Relaxed structures: amorphous Zr52Hf37La11 oxide

A learned potential made each cell by melting and quenching, and DFT then relaxed it at 0 K.

A cell of the glass, with its volume free (Hf13La4O68Zr18), relaxed in r2SCAN+rVV10:
103
Lattice="10.9533 0 0 0 10.9533 0 0 0 10.9533" pbc="T T T"
O 3.926 1.773 0.06
O 2.121 7.408 0.466
O 8.141 10.109 0.523
O 1.835 3.679 0.584
Hf 4.088 3.689 0.726
Zr 1.044 10.528 0.749
O 8.467 3.027 0.798
O 5.019 7.401 0.816
O 2.99 9.869 0.808
O 10.23 1.06 0.929
O 6.443 1.315 0.999
Zr 4.831 0.067 1.196
O 10.386 9.36 1.348
O 7.075 5.975 1.624
O 3.359 5.364 1.754
O 0.784 5.76 1.784
La 9.391 5.6 1.948
O 10.8 3.335 2.129
O 5.573 3.951 2.078
O 6.194 9.675 2.068
Hf 7.133 2.747 2.364
Zr 2.048 7.172 2.491
Zr 8.437 9.736 2.546
O 1.231 0.498 2.599
O 3.29 2.726 2.619
Zr 5.276 6.071 2.616
O 8.43 1.046 2.849
Zr 1.721 4.075 2.783
O 8.779 7.832 3.031
Hf 10.503 1.562 3.12
O 4.158 10.819 3.161
O 8.331 4.028 3.331
O 3.865 7.642 3.358
O 1.021 8.412 3.539
Zr 2.737 1.2 3.915
O 6.308 7.413 3.908
Hf 5.365 9.228 3.867
O 9.988 10.558 4.043
O 6.461 2.089 4.213
O 1.195 2.635 4.232
O 1.962 5.659 4.183
O 4.605 5.284 4.37
O 7.208 10.007 4.415
O 9.853 5.701 4.832
Zr 8.16 7.115 4.886
Zr 7.954 0.921 4.986
O 9.658 2.168 4.959
Hf 0.317 9.383 5.064
Zr 8.754 4.096 5.325
O 1.953 10.65 5.282
Zr 3.545 6.742 5.382
O 7.252 5.329 5.511
O 3.817 1.552 5.572
La 5.205 3.526 5.705
O 9.626 8.347 5.711
O 4.317 8.75 5.651
O 1.699 7.411 6.351
O 7.607 2.658 6.528
La 0.934 5.074 6.487
O 7.354 7.999 6.572
O 8.71 0.152 6.676
Hf 3.306 0.018 6.849
O 3.149 4.884 6.846
O 4.935 6.569 6.862
O 5.375 10.524 6.991
O 0.203 9.718 7.199
Zr 5.598 8.434 7.371
Hf 8.805 9.282 7.402
O 9.436 4.55 7.477
O 1.862 1.119 7.708
La 10.572 1.225 7.796
O 5.713 3.971 7.96
Zr 1.278 8.285 8.221
O 3.129 9.271 8.283
O 4.198 1.283 8.36
Zr 7.62 3.423 8.392
Hf 4.438 5.45 8.551
O 9.76 7.909 8.591
O 7.066 9.499 8.559
O 0.686 6.201 8.692
Hf 5.812 0.192 8.851
O 0.865 3.25 8.967
Zr 9.575 5.932 9.11
O 5.448 7.366 9.203
O 9.368 10.628 9.246
O 7.006 1.674 9.295
Hf 2.602 2.17 9.331
O 2.961 6.778 9.275
O 7.679 5.246 9.366
O 9.37 2.436 9.474
O 3.184 4.194 9.654
O 0.676 9.205 10.024
O 5.075 10.057 10.339
O 1.228 1.148 10.404
O 5.333 4.966 10.517
Hf 1.661 5.568 10.523
Zr 3.788 8.322 10.47
Hf 9.575 9.026 10.468
O 10.51 5.004 10.657
Hf 6.635 6.501 10.724
O 8.689 7.162 10.766
Zr 8.317 1.146 10.885
Zr 10.857 2.871 10.915

A cell of the glass, with its volume free (Hf13La4O68Zr18), relaxed in r2SCAN+rVV10:
103
Lattice="10.9361 0 0 0 10.9361 0 0 0 10.9361" pbc="T T T"
O 4.088 9.129 0.128
O 1.508 10.198 0.092
Zr 8.076 3.442 0.342
Zr 2.798 7.666 0.71
O 2.911 1.748 0.772
Hf 5.532 5.433 0.867
O 1.117 3.512 0.995
O 1.221 6.114 1.074
Zr 8.332 7.991 1.142
O 10.573 8.464 1.148
O 4.147 3.926 1.219
O 9.694 4.408 1.153
O 6.299 8.35 1.21
O 8.333 10.119 1.3
O 5.298 1.093 1.38
O 0.015 1.115 1.562
O 6.904 4.135 1.784
O 3.829 6.339 1.833
Zr 5.26 10.015 1.919
Hf 2.45 4.729 2.131
Zr 1.187 10.214 2.143
O 3.317 10.504 2.145
O 8.702 2.234 2.196
Hf 10.623 3.09 2.431
O 1.779 8.27 2.506
Hf 0.162 6.952 2.719
O 9.095 7.045 2.715
Hf 3.617 1.578 2.82
O 6 6.08 2.793
Hf 8.683 0.38 2.929
O 0.377 4.902 3.192
O 6.711 10.811 3.337
O 2.447 3.149 3.373
O 1.774 0.715 3.466
O 4.611 8.828 3.571
O 10.379 10.322 3.56
O 5.322 2.574 3.654
Zr 6.49 4.286 3.794
O 2.706 5.794 3.942
Zr 4.443 6.816 3.907
O 8.447 4.669 4.268
O 10.588 2.269 4.366
O 4.197 0.536 4.549
O 10.932 7.213 4.818
O 8.253 0.942 4.938
Hf 6.111 1.216 5.021
Zr 0.739 0.354 5.097
O 5.474 5.459 5.142
La 1.49 4.303 5.363
O 7.562 7.484 5.368
O 1.902 9.433 5.417
Hf 3.963 9.668 5.45
Zr 8.984 3.013 5.468
O 6.914 3.081 5.528
Zr 9.187 6.224 5.474
O 4.48 7.736 5.875
O 10.244 4.579 6.107
O 5.956 10.207 6.078
La 8.313 9.561 6.169
O 1.445 1.708 6.449
O 10.411 10.405 6.39
Hf 0.836 8.052 6.616
Hf 6.088 6.745 6.665
O 3.1 3.833 6.904
O 5.381 1.652 7.084
O 1.961 6.494 7.068
O 7.867 5.584 7.161
O 9.798 7.534 7.2
O 3.517 10.717 7.237
O 8.806 2.589 7.36
Zr 3.275 1.894 7.693
La 6.746 3.547 8.047
O 5.249 5.502 7.975
La 10.482 1.22 8.057
Zr 5.668 10.688 8.127
O 7.806 10.811 8.102
O 6.931 7.837 8.237
O 1.076 9.321 8.218
Zr 3.219 5.267 8.352
O 4.532 8.926 8.526
Hf 8.572 6.589 8.917
O 1.883 0.993 9.03
O 3.86 3.251 9.159
Zr 2.828 9.919 9.252
O 4.402 0.758 9.427
O 8.763 4.649 9.63
O 1.769 4.881 9.566
O 10.767 2.806 9.841
O 10.422 6.67 9.778
O 1.966 7.922 9.908
O 10.223 10.762 9.885
Zr 5.721 8.074 10.024
O 8.781 8.542 10.044
Zr 0.001 8.756 10.061
O 6.321 10.055 10.078
O 7.791 1.747 10.226
Zr 8.198 10.743 10.193
O 4.373 6.513 10.35
O 6.127 3.828 10.422
Hf 0.028 4.789 10.461
O 7.228 6.556 10.711
Hf 4.643 2.326 10.822
Zr 1.112 1.6 10.873

A cell of the glass, with its volume free (Hf12La4O66Zr18), relaxed in r2SCAN+rVV10:
100
Lattice="10.8324 0 0 0 10.8324 0 0 0 10.8324" pbc="T T T"
O 3.856 8.423 0.003
Hf 0.936 2.997 0.23
La 4.315 2.181 0.28
O 1.354 10.147 0.293
O 8.438 7.03 0.454
O 9.695 9.784 0.584
O 8.103 4.176 0.883
O 0.986 7.607 0.948
La 8.256 0.974 1.007
O 2.28 4.813 1.007
O 3.933 10.808 1.044
O 7.137 9.409 1.072
O 5.699 7.111 1.246
O 4.738 4.337 1.311
O 10.754 4.355 1.413
Hf 6.432 5.29 1.368
Zr 5.139 9.053 1.506
O 2.253 2.295 1.627
Hf 0.4 9.257 1.899
Hf 1.121 6.061 2.091
Zr 8.149 7.806 2.459
O 4.673 2.207 2.728
O 9.296 2.272 2.677
Hf 9.154 4.345 2.652
Zr 3.224 4.027 2.832
O 3.231 6.371 2.815
O 10.015 6.28 2.91
Zr 3.088 0.677 3.039
O 7.564 5.8 2.973
O 9.598 8.935 3.085
O 3.944 9.349 3.114
O 1.343 10.549 3.198
O 6.723 8.748 3.515
O 1.171 7.71 3.707
O 1.426 4.886 3.881
O 6.961 0.917 4.005
O 2.522 2.518 4.149
O 7.375 3.443 4.171
Hf 3.121 7.872 4.159
O 4.637 4.343 4.276
Zr 5.556 2.336 4.536
Zr 8.853 1.821 4.633
O 9.809 4.333 4.677
O 4.307 0.629 4.777
Hf 10.768 6.383 4.863
O 0.038 1.786 4.988
Zr 6.966 9.952 5.144
O 8.913 10.714 5.303
Zr 1.143 3.407 5.371
O 8.939 6.519 5.67
O 2.554 9.267 5.713
Zr 7.829 4.745 5.759
O 5.226 8.894 5.836
La 0.445 10.52 5.785
O 3.236 6.756 5.866
O 6.264 6.184 6.003
Hf 4.412 5.137 6.122
O 8.658 2.765 6.434
O 5.895 3.586 6.419
O 0.774 5.401 6.392
O 0.187 8.006 6.364
Hf 4.056 10.481 6.607
O 6.058 0.416 6.726
O 2.417 0.942 6.704
O 2.939 3.824 6.652
O 7.62 8.715 6.698
Zr 9.209 7.656 7.4
Zr 2.118 7.916 7.362
O 0.566 3.06 7.466
Zr 5.869 7.761 7.476
O 10.342 0.672 7.881
O 8.048 4.801 7.875
O 3.916 8.671 8.014
Zr 2.693 2.296 8.141
O 4.897 5.828 8.092
Hf 9.487 2.406 8.24
Zr 6.19 3.993 8.444
Hf 0.738 4.976 8.353
O 1.516 9.549 8.541
O 4.205 0.408 8.648
O 10.125 6.335 8.739
O 2.086 6.469 8.741
Zr 6.458 0.498 8.822
O 7.459 2.387 8.795
O 7.645 7.186 8.786
O 4.525 2.997 8.895
O 9.702 8.916 8.888
O 6.272 9.275 9.102
O 2.001 3.882 9.544
O 10.105 3.976 9.539
O 8.296 0.013 9.586
Zr 10.711 10.542 9.677
O 2.079 1.368 9.844
Zr 8.602 5.478 9.871
Zr 3.012 10.022 9.937
O 6.452 5.131 10.128
Hf 8.025 8.81 10.109
La 3.722 6.099 10.406
O 10.273 1.637 10.517
O 6.207 1.082 10.767

A cell of the glass, with its volume free (Hf13La4O68Zr18), relaxed in r2SCAN+rVV10:
103
Lattice="10.9653 0 0 0 10.9653 0 0 0 10.9653" pbc="T T T"
Zr 6 8.276 0.05
O 8.106 8.507 0.046
O 4.028 0.784 0.059
O 10.619 0.873 0.165
O 7.758 5.416 0.19
O 1.816 10.028 0.226
O 3.284 3.369 0.342
La 6.359 1.223 0.39
Zr 9.444 10.036 0.749
Zr 1.682 8.089 0.91
O 6.02 3.761 0.963
O 5.587 10.018 1.15
O 8.535 2.501 1.251
La 1.033 2.599 1.305
O 10.549 8.28 1.293
Zr 3.506 10.619 1.66
O 7.826 10.955 1.787
Hf 7.936 4.39 1.928
O 3.313 8.617 1.857
O 9.567 5.601 2.012
Zr 4.292 3.649 2.063
O 6.185 7.774 2.094
O 4.444 1.564 2.408
O 1.298 6.844 2.512
O 10.228 10.862 2.469
O 1.918 0.445 2.633
O 4.048 5.599 2.7
O 2.157 3.864 3.045
Zr 6.572 9.688 3.009
Zr 10.278 7.062 3.108
Zr 8.717 1.291 3.173
O 6.975 5.395 3.414
O 10.919 2.205 3.488
O 8.399 9.032 3.476
Zr 5.468 6.692 3.638
O 8.247 3.24 3.703
O 4.545 10.331 3.711
O 5.42 3.294 3.839
Hf 2.347 5.83 3.889
Hf 0.543 0.033 3.994
O 6.828 0.695 4.03
Hf 4.906 1.398 4.404
O 0.349 5.655 4.55
O 3.491 7.356 4.593
O 0.013 9.019 4.578
O 9.082 6.965 4.742
O 5.998 8.398 4.698
O 9.42 0.344 4.848
Hf 1.235 3.125 4.829
O 2.986 1.93 4.973
Hf 6.925 4.038 5.078
Hf 4.129 9.106 5.347
Hf 9.016 8.918 5.401
O 2.219 10.034 5.366
O 2.631 4.619 5.563
O 5.445 5.598 5.616
O 0.709 1.285 5.762
O 8.107 2.774 6.347
O 5.499 2.938 6.307
O 10.805 3.644 6.286
Zr 9.914 5.667 6.255
O 4.517 0.043 6.355
O 7.86 5.429 6.355
Zr 9.637 1.435 6.607
Zr 2.575 0.798 6.723
Zr 0.832 8.97 6.655
O 10.386 7.596 6.756
Hf 4.06 4.422 7.001
O 7.774 8.527 7.003
O 9.822 10.106 6.963
Hf 6.533 6.902 7.069
O 4.987 8.457 7.117
O 2.367 8.054 7.532
O 7.866 0.602 7.572
O 2.923 2.66 7.611
O 1.09 10.647 7.701
Zr 6.698 2.27 7.863
O 5.014 5.956 8.103
O 2.674 5.199 8.292
O 10.174 5.514 8.274
Zr 4.832 10.063 8.444
O 10.299 1.76 8.518
La 0.804 3.893 8.568
Zr 8.477 9.903 8.605
O 3.121 0.251 8.707
O 5.082 3.569 8.895
O 7.325 6.465 8.895
O 5.533 1.04 8.963
Zr 3.318 7.012 8.98
O 6.542 9.478 9.29
O 7.612 3.133 9.456
Hf 3.655 2.139 9.615
Zr 0.968 0.071 9.684
O 10.264 9.601 9.693
O 1.64 1.988 9.929
Hf 6.195 5.06 9.912
O 4.177 8.75 9.852
O 8.305 0.357 10.207
Hf 9.311 2.248 10.257
La 9.504 6.544 10.309
O 1.784 6.904 10.307
O 10.553 3.775 10.663
O 5.028 6.45 10.689

A cell of the glass, with its volume free (Hf13La4O68Zr18), relaxed in r2SCAN+rVV10:
103
Lattice="11.0295 0 0 0 11.0295 0 0 0 11.0295" pbc="T T T"
O 1.719 8.413 0.235
Zr 0.027 1.568 0.317
O 7.627 6.634 0.425
O 3.282 3.621 0.495
Zr 1.261 4.383 0.471
O 5.621 8.117 0.549
Hf 8.873 5.028 0.596
Hf 7.598 1.818 0.947
Zr 3.53 7.584 0.873
O 6.604 10.817 0.943
O 5.499 5.311 1.005
O 10.669 5.923 1.027
O 5.654 2.153 1.264
O 2.424 5.871 1.481
O 1.074 0.448 1.601
Zr 4.566 0.326 1.674
O 9.234 0.563 1.813
O 3.478 9.557 1.794
Hf 8.443 9.704 1.798
O 0.857 2.949 1.971
Zr 4.59 3.777 2.033
O 10.275 8.942 1.956
Zr 1.25 9.501 1.982
Hf 6.407 6.76 2.206
O 8.271 5.318 2.532
O 3.545 1.9 2.664
O 8.203 2.67 2.683
O 4.404 7.225 2.709
O 7.784 8.08 2.994
O 1.47 7.883 3.241
Zr 1.609 1.516 3.317
La 10.038 6.833 3.313
Zr 2.3 6.014 3.541
O 7.798 10.481 3.63
O 3.713 4.592 3.709
O 1.852 10.562 3.736
O 4.973 0.063 3.769
O 5.816 3.069 3.75
Hf 8.889 1.105 3.878
O 6.219 5.632 3.863
Zr 7.615 4.127 4.254
O 0.596 5.279 4.308
O 10.815 1.391 4.351
La 3.666 9.089 4.388
Zr 4.696 1.81 4.755
O 9.78 8.388 5.131
Zr 7.704 8.896 5.104
O 2.668 1.914 5.193
O 9.099 5.263 5.17
O 3.175 6.799 5.152
O 5.741 7.966 5.19
O 8.068 2.288 5.289
Zr 4.867 5.713 5.378
O 9.094 11.02 5.792
O 4.308 3.786 6.149
O 6.727 4.711 6.229
Hf 10.888 4.75 6.18
Hf 10.846 0.898 6.364
O 6.687 10.062 6.42
O 5.685 1.638 6.529
O 0.536 2.799 6.522
O 7.692 7.53 6.692
O 3.776 9.355 6.699
Zr 10.96 8.391 6.804
O 0.819 10.306 6.825
Hf 2.526 3.069 6.934
O 1.766 5.014 6.928
Hf 7.535 0.872 6.968
O 10.383 6.458 7.195
O 4.617 6.584 7.348
Hf 5.502 8.499 7.263
O 9.466 4.04 7.427
Zr 8.185 5.758 7.383
Hf 5.644 3.45 7.821
O 9.66 1.222 7.966
O 7.468 2.554 8.144
O 1.572 7.808 8.123
O 2.71 1.485 8.165
Zr 2.792 6.091 8.384
O 9.929 8.9 8.37
O 3.567 4.037 8.562
La 2.606 10.161 8.631
O 6.577 5.07 8.735
O 7.442 10.833 8.799
O 4.835 9.637 8.996
O 6.65 7.883 9.051
Zr 9.029 3.18 9.191
O 5.316 2.321 9.398
Zr 9.451 10.619 9.37
O 9.086 5.439 9.539
O 1.379 5.567 9.803
Hf 3.46 2.297 9.978
O 3.996 6.705 10.043
La 10.882 7.281 10.028
O 0.26 10.933 10.099
Hf 6.026 6.336 10.174
Zr 6.423 9.614 10.151
O 1.353 2.588 10.254
O 9.053 1.379 10.478
O 8.538 9.417 10.798
O 3.638 0.516 10.901
O 7.695 3.515 10.918
O 10.272 3.56 11.018

A cell of the glass, with its volume free (Hf13La4O68Zr18), relaxed in r2SCAN+rVV10:
103
Lattice="10.8897 0 0 0 10.8897 0 0 0 10.8897" pbc="T T T"
O 0.409 7.473 0.024
Zr 7.634 1.583 0.097
O 6.288 5.996 0.254
Zr 4.286 0.741 0.427
O 0.656 4.795 0.612
O 8.397 4.478 0.729
La 0.561 0.367 0.751
O 9.487 1.848 0.839
Hf 6.596 9.122 0.837
Zr 2.298 3.627 0.978
O 4.03 4.684 1.131
O 6.175 2.32 1.215
Hf 4.599 6.647 1.272
O 2.736 7.66 1.286
O 8.247 7.903 1.305
O 10.088 9.565 1.399
Hf 10.011 3.683 1.565
Zr 0.884 6.561 1.797
O 5.148 10.424 1.847
O 7.615 10.607 1.89
O 3.393 2.037 1.983
O 5.953 7.762 2.3
O 0.883 2.791 2.402
Hf 5.039 3.284 2.471
La 7.792 5.975 2.502
O 2.276 10.621 2.583
O 10.162 5.617 2.66
O 2.063 5.121 2.815
O 5.556 5.105 3.133
Zr 2.71 8.821 3.229
Zr 9.347 10.123 3.23
O 10.877 0.448 3.341
O 8.885 3.498 3.331
O 3.866 7.019 3.385
O 0.921 7.863 3.47
Zr 1.856 1.466 3.631
Hf 6.217 10.769 3.645
O 5.884 1.945 3.868
O 3.65 3.238 4.145
O 8.138 0.633 4.213
O 4.554 9.505 4.167
O 7.192 9.075 4.274
Zr 3.436 5.265 4.374
Zr 5.547 7.659 4.457
Hf 7.958 2.504 4.848
La 0.044 4.469 4.809
O 9.66 8.802 4.801
O 7.228 6.52 5.093
O 1.03 2.268 5.276
O 2.407 8.847 5.332
O 3.124 0.818 5.393
O 1.935 6.038 5.455
O 6.391 3.674 5.614
Zr 4.741 2.289 5.714
O 5.609 0.342 5.848
O 4.676 6.222 5.757
Zr 0.492 8.154 5.766
O 9.984 6.42 5.911
O 9.405 3.269 6.002
Zr 8.083 8.198 6.083
Zr 4.043 9.881 6.307
O 5.609 8.481 6.353
O 0.165 10.259 6.495
O 3.799 4.121 6.69
Hf 6.34 5.358 6.719
Zr 1.512 0.949 6.839
O 7.651 1.683 6.772
O 7.793 9.925 7.169
O 0.773 4.753 7.346
Hf 2.647 5.88 7.389
O 9.672 8.26 7.525
O 8.177 4.824 7.664
O 1.132 7.279 7.727
O 2.556 10.271 7.657
O 5.157 1.969 7.752
O 7.087 7.041 7.753
Zr 10.078 6.039 7.922
Hf 6.547 0.462 8.014
O 10.731 1.668 8.018
O 2.458 2.289 8.009
Zr 8.873 2.775 7.964
Zr 9.679 10.329 7.976
O 5.069 9.967 8.246
O 3.834 7.308 8.304
O 5.648 4.875 8.605
Hf 4.191 3.429 8.723
Hf 5.703 8.151 8.685
Hf 0.964 3.351 8.896
O 8.412 0.799 9.061
O 9.998 4.099 9.166
O 2.59 4.718 9.178
O 7.418 3.034 9.559
La 2.253 8.634 9.627
O 9.056 6.546 9.676
O 10.618 9.817 9.666
Zr 7.537 5.118 9.849
O 7.492 8.922 9.888
O 6.076 0.362 10.26
O 3.91 2.57 10.461
O 1.217 2.417 10.633
O 4.949 8.215 10.674
Hf 9.482 8.319 10.664
O 2.731 10.624 10.686
